Relaxed crystal structures

Bi2Cu4S5 (R-3m), relaxed in r2SCAN:
{"group": "R-3m", "cell": {"a": 3.938, "c": 49.051}, "sites": [["S", "3a", 0, 0, 0], ["Cu", "6c", 0, 0, 0.0492], ["Cu", "6c", 0, 0, 0.6826], ["S", "6c", 0, 0, 0.7304], ["Bi", "6c", 0, 0, 0.4379], ["S", "6c", 0, 0, 0.1344]]}

Cu2HgS2 (Amm2), relaxed in r2SCAN:
{"group": "Amm2", "cell": {"a": 12.329, "b": 6, "c": 5.163}, "sites": [["S", "2a", 0, 0, 0], ["Cu", "8f", 0.11, 0.2802, 0.1851], ["S", "4c", 0.2154, 0, 0.425], ["Hg", "4c", 0.3612, 0, 0.7302], ["S", "2b", 0.5, 0, 0.0467]]}

Cu2Hg4S5 (Amm2), relaxed in r2SCAN:
{"group": "Amm2", "cell": {"a": 32.58, "b": 6.057, "c": 5.178}, "sites": [["S", "2a", 0, 0, 0], ["Cu", "8f", 0.0413, 0.2803, 0.1856], ["S", "4c", 0.0807, 0, 0.4251], ["Hg", "4c", 0.1357, 0, 0.7302], ["S", "4c", 0.188, 0, 0.0469], ["Hg", "4c", 0.2401, 0, 0.7317], ["S", "4c", 0.2921, 0, 0.4155], ["Hg", "4c", 0.3441, 0, 0.7314], ["S", "4c", 0.396, 0, 0.0476], ["Hg", "4c", 0.448, 0, 0.7317], ["S", "2b", 0.5, 0, 0.4158]]}

Cu5HgS4 (C2), no spin, relaxed in r2SCAN:
{"group": "C2", "cell": {"a": 5.588, "b": 5.351, "c": 23.322, "beta": 91.2}, "sites": [["S", "2a", 0, 0, 0], ["Cu", "4c", 0.258, 0.2461, 0.0475], ["S", "4c", 0.005, 0.5092, 0.1084], ["Cu", "4c", 0.2681, 0.2255, 0.1691], ["Cu", "4c", 0.8113, 0.2022, 0.1523], ["S", "4c", -0.0203, 0.0291, 0.2326], ["Cu", "4c", 0.3225, 0.1814, 0.2769], ["Cu", "4c", 0.7827, 0.1932, 0.3065], ["S", "4c", -0.0048, 0.4947, 0.3546], ["Hg", "4c", -0.0977, 0.7899, 0.4295], ["S", "2b", 0, 0.1054, 0.5]]}

Cu2HgS2 (C2), no spin, relaxed in r2SCAN:
{"group": "C2", "cell": {"a": 5.919, "b": 5.429, "c": 12.406, "beta": 81.35}, "sites": [["S", "2a", 0, 0, 0], ["Cu", "4c", 0.1943, 0.1062, 0.1398], ["Cu", "4c", 0.6386, 0.1506, 0.0734], ["S", "4c", -0.0372, 0.4204, 0.218], ["Hg", "4c", -0.0013, 0.7039, 0.3609], ["S", "2b", 0, 0.0018, 0.5]]}

NaCu3S3 (P3m1), no spin, relaxed in r2SCAN:
{"group": "P3m1", "cell": {"a": 3.79, "c": 19.748}, "sites": [["S", "1b", "1/3", "2/3", 0], ["Cu", "1c", "2/3", "1/3", -0.0008], ["Na", "1a", 0, 0, 0.1069], ["S", "1c", "2/3", "1/3", 0.1979], ["Cu", "1b", "1/3", "2/3", 0.2285], ["Cu", "1c", "2/3", "1/3", 0.3187], ["S", "1b", "1/3", "2/3", 0.3512], ["Cu", "1b", "1/3", "2/3", 0.468], ["S", "1a", 0, 0, 0.4934], ["S", "1b", "1/3", "2/3", 0.6514], ["Cu", "1c", "2/3", "1/3", 0.6777], ["Cu", "1b", "1/3", "2/3", 0.7682], ["S", "1c", "2/3", "1/3", 0.8031], ["Na", "1a", 0, 0, 0.8918]]}

Na4Cu10S9 (P3m1), relaxed in r2SCAN:
{"group": "P3m1", "cell": {"a": 3.796, "c": 32.052}, "sites": [["S", "1b", "1/3", "2/3", 0], ["Cu", "1c", "2/3", "1/3", -0.0001], ["Na", "1a", 0, 0, 0.0668], ["S", "1c", "2/3", "1/3", 0.1228], ["Cu", "1b", "1/3", "2/3", 0.1412], ["Cu", "1c", "2/3", "1/3", 0.2012], ["S", "1a", 0, 0, 0.2191], ["S", "1c", "2/3", "1/3", 0.3191], ["Cu", "1b", "1/3", "2/3", 0.3261], ["Cu", "1c", "2/3", "1/3", 0.3856], ["Cu", "1b", "1/3", "2/3", 0.4378], ["S", "1c", "2/3", "1/3", 0.4528], ["Na", "1a", 0, 0, 0.5134], ["S", "1b", "1/3", "2/3", 0.5688], ["Cu", "1c", "2/3", "1/3", 0.59], ["Cu", "1b", "1/3", "2/3", 0.6445], ["S", "1c", "2/3", "1/3", 0.6654], ["Na", "1a", 0, 0, 0.7234], ["S", "1b", "1/3", "2/3", 0.7816], ["Cu", "1c", "2/3", "1/3", 0.8023], ["Cu", "1b", "1/3", "2/3", 0.8567], ["S", "1c", "2/3", "1/3", 0.8781], ["Na", "1a", 0, 0, 0.933]]}

Li2Cu5S5 (P3m1), no spin, relaxed in r2SCAN:
{"group": "P3m1", "cell": {"a": 3.74, "c": 31.109}, "sites": [["S", "1b", "1/3", "2/3", 0], ["Cu", "1c", "2/3", "1/3", -0.0206], ["Li", "1a", 0, 0, 0.0525], ["S", "1c", "2/3", "1/3", 0.104], ["Cu", "1b", "1/3", "2/3", 0.1269], ["Cu", "1c", "2/3", "1/3", 0.1812], ["S", "1b", "1/3", "2/3", 0.2047], ["Li", "1a", 0, 0, 0.2556], ["S", "1c", "2/3", "1/3", 0.3065], ["Cu", "1b", "1/3", "2/3", 0.33], ["Cu", "1c", "2/3", "1/3", 0.3842], ["S", "1b", "1/3", "2/3", 0.4075], ["Li", "1a", 0, 0, 0.4565], ["S", "1c", "2/3", "1/3", 0.5096], ["Cu", "1b", "1/3", "2/3", 0.5297], ["Cu", "1c", "2/3", "1/3", 0.5862], ["S", "1b", "1/3", "2/3", 0.6082], ["Cu", "1b", "1/3", "2/3", 0.6821], ["S", "1a", 0, 0, 0.7012], ["S", "1b", "1/3", "2/3", 0.8004], ["Cu", "1c", "2/3", "1/3", 0.7838], ["Cu", "1b", "1/3", "2/3", 0.8719], ["S", "1c", "2/3", "1/3", 0.9008], ["Li", "1a", 0, 0, 0.934]]}

Li2Cu5S5 (R3m), relaxed in r2SCAN:
{"group": "R3m", "cell": {"a": 3.743, "c": 94.241}, "sites": [["S", "3a", 0, 0, 0.3333], ["Cu", "3a", 0, 0, 0.6599], ["Li", "3a", 0, 0, 0.0174], ["S", "3a", 0, 0, 0.701], ["Cu", "3a", 0, 0, 0.3752], ["Cu", "3a", 0, 0, 0.7265], ["S", "3a", 0, 0, 0.4009], ["Li", "3a", 0, 0, 0.0844], ["S", "3a", 0, 0, 0.7679], ["Cu", "3a", 0, 0, 0.4422], ["Cu", "3a", 0, 0, 0.7936], ["S", "3a", 0, 0, 0.4679], ["Li", "3a", 0, 0, 0.1507], ["S", "3a", 0, 0, 0.8349], ["Cu", "3a", 0, 0, 0.5081], ["Cu", "3a", 0, 0, 0.8601], ["S", "3a", 0, 0, 0.5341], ["Cu", "3a", 0, 0, 0.5585], ["S", "3a", 0, 0, 0.2309], ["S", "3a", 0, 0, 0.2673], ["Cu", "3a", 0, 0, 0.5962], ["Cu", "3a", 0, 0, 0.291], ["S", "3a", 0, 0, 0.6339], ["Li", "3a", 0, 0, 0.9782]]}

Li2Cu5S5 (R3m), no spin, relaxed in r2SCAN:
{"group": "R3m", "cell": {"a": 3.737, "c": 93.125}, "sites": [["Li", "3a", 0, 0, 0], ["Li", "3a", 0, 0, 0.0397], ["Li", "3a", 0, 0, 0.1075], ["Li", "3a", 0, 0, 0.1748], ["Cu", "3a", 0, 0, 0.2811], ["Cu", "3a", 0, 0, 0.3486], ["Cu", "3a", 0, 0, 0.416], ["Cu", "3a", 0, 0, 0.4839], ["Cu", "3a", 0, 0, 0.5515], ["Cu", "3a", 0, 0, 0.6459], ["Cu", "3a", 0, 0, 0.7311], ["Cu", "3a", 0, 0, 0.799], ["Cu", "3a", 0, 0, 0.8661], ["Cu", "3a", 0, 0, 0.9168], ["S", "3a", 0, 0, 0.2569], ["S", "3a", 0, 0, 0.322], ["S", "3a", 0, 0, 0.3901], ["S", "3a", 0, 0, 0.4579], ["S", "3a", 0, 0, 0.5258], ["S", "3a", 0, 0, 0.6221], ["S", "3a", 0, 0, 0.6886], ["S", "3a", 0, 0, 0.7571], ["S", "3a", 0, 0, 0.825], ["S", "3a", 0, 0, 0.8923]]}

Li5Cu9S9 (R3m), no spin, relaxed in r2SCAN:
{"group": "R3m", "cell": {"a": 3.777, "c": 84.977}, "sites": [["S", "3a", 0, 0, 0.3333], ["Cu", "3a", 0, 0, 0.6728], ["Li", "3a", 0, 0, 0.9814], ["S", "3a", 0, 0, 0.6269], ["Cu", "3a", 0, 0, 0.2915], ["Li", "3a", 0, 0, 0.9369], ["S", "3a", 0, 0, 0.2543], ["Cu", "3a", 0, 0, 0.5795], ["Li", "3a", 0, 0, 0.8961], ["S", "3a", 0, 0, 0.5511], ["Cu", "3a", 0, 0, 0.2075], ["S", "3a", 0, 0, 0.1813], ["Cu", "3a", 0, 0, 0.5071], ["S", "3a", 0, 0, 0.4801], ["Cu", "3a", 0, 0, 0.8058], ["Cu", "3a", 0, 0, 0.4517], ["S", "3a", 0, 0, 0.7775], ["Li", "3a", 0, 0, 0.0925], ["S", "3a", 0, 0, 0.4069], ["Cu", "3a", 0, 0, 0.7332], ["Cu", "3a", 0, 0, 0.3796], ["S", "3a", 0, 0, 0.7031], ["Li", "3a", 0, 0, 0.0235]]}

Li5Cu9S9 (R3m), relaxed in PBEsol:
{"group": "R3m", "cell": {"a": 3.761, "c": 87.98}, "sites": [["Li", "3a", 0, 0, 0.0151], ["S", "3a", 0, 0, 0.6633], ["Cu", "3a", 0, 0, 0.3294], ["Li", "3a", 0, 0, 0.9764], ["S", "3a", 0, 0, 0.2902], ["Cu", "3a", 0, 0, 0.6237], ["Li", "3a", 0, 0, 0.9378], ["S", "3a", 0, 0, 0.9123], ["Cu", "3a", 0, 0, 0.5734], ["S", "3a", 0, 0, 0.5472], ["Cu", "3a", 0, 0, 0.2065], ["Cu", "3a", 0, 0, 0.52], ["S", "3a", 0, 0, 0.1799], ["Li", "3a", 0, 0, 0.8286], ["S", "3a", 0, 0, 0.4784], ["Cu", "3a", 0, 0, 0.1373], ["Cu", "3a", 0, 0, 0.4516], ["S", "3a", 0, 0, 0.1104], ["Li", "3a", 0, 0, 0.7595], ["S", "3a", 0, 0, 0.4087], ["Cu", "3a", 0, 0, 0.0677], ["Cu", "3a", 0, 0, 0.3809], ["S", "3a", 0, 0, 0.0407]]}

Li5Cu9S9 (P3m1), relaxed in PBEsol:
{"group": "P3m1", "cell": {"a": 3.755, "c": 28.107}, "sites": [["Li", "1a", 0, 0, 0.047], ["S", "1b", "1/3", "2/3", -0.0019], ["Cu", "1c", "2/3", "1/3", 0.9798], ["Li", "1a", 0, 0, 0.9296], ["S", "1c", "2/3", "1/3", 0.8873], ["Cu", "1b", "1/3", "2/3", 0.8623], ["Li", "1a", 0, 0, 0.8121], ["S", "1b", "1/3", "2/3", 0.7774], ["Cu", "1c", "2/3", "1/3", 0.7466], ["Cu", "1b", "1/3", "2/3", 0.684], ["S", "1c", "2/3", "1/3", 0.6651], ["Li", "1a", 0, 0, 0.6078], ["S", "1b", "1/3", "2/3", 0.555], ["Cu", "1c", "2/3", "1/3", 0.5305], ["Cu", "1b", "1/3", "2/3", 0.4708], ["S", "1c", "2/3", "1/3", 0.4463], ["Li", "1a", 0, 0, 0.3937], ["S", "1b", "1/3", "2/3", 0.3372], ["Cu", "1c", "2/3", "1/3", 0.3156], ["Cu", "1b", "1/3", "2/3", 0.254], ["S", "1c", "2/3", "1/3", 0.2305], ["Cu", "1c", "2/3", "1/3", 0.1487], ["S", "1a", 0, 0, 0.1305]]}

Li5Cu9S9 (P3m1), relaxed in r2SCAN:
{"group": "P3m1", "cell": {"a": 3.784, "c": 28.532}, "sites": [["Li", "1a", 0, 0, 0.047], ["S", "1b", "1/3", "2/3", 0.9988], ["Cu", "1c", "2/3", "1/3", 0.9804], ["Li", "1a", 0, 0, 0.929], ["S", "1c", "2/3", "1/3", 0.8883], ["Cu", "1b", "1/3", "2/3", 0.8622], ["Li", "1a", 0, 0, 0.8114], ["S", "1b", "1/3", "2/3", 0.7785], ["Cu", "1c", "2/3", "1/3", 0.7467], ["Cu", "1b", "1/3", "2/3", 0.6817], ["S", "1c", "2/3", "1/3", 0.666], ["Li", "1a", 0, 0, 0.6065], ["S", "1b", "1/3", "2/3", 0.5542], ["Cu", "1c", "2/3", "1/3", 0.5298], ["Cu", "1b", "1/3", "2/3", 0.4698], ["S", "1c", "2/3", "1/3", 0.4459], ["Li", "1a", 0, 0, 0.3926], ["S", "1b", "1/3", "2/3", 0.3354], ["Cu", "1c", "2/3", "1/3", 0.3143], ["Cu", "1b", "1/3", "2/3", 0.2521], ["S", "1c", "2/3", "1/3", 0.2299], ["Cu", "1c", "2/3", "1/3", 0.1482], ["S", "1a", 0, 0, 0.1294]]}
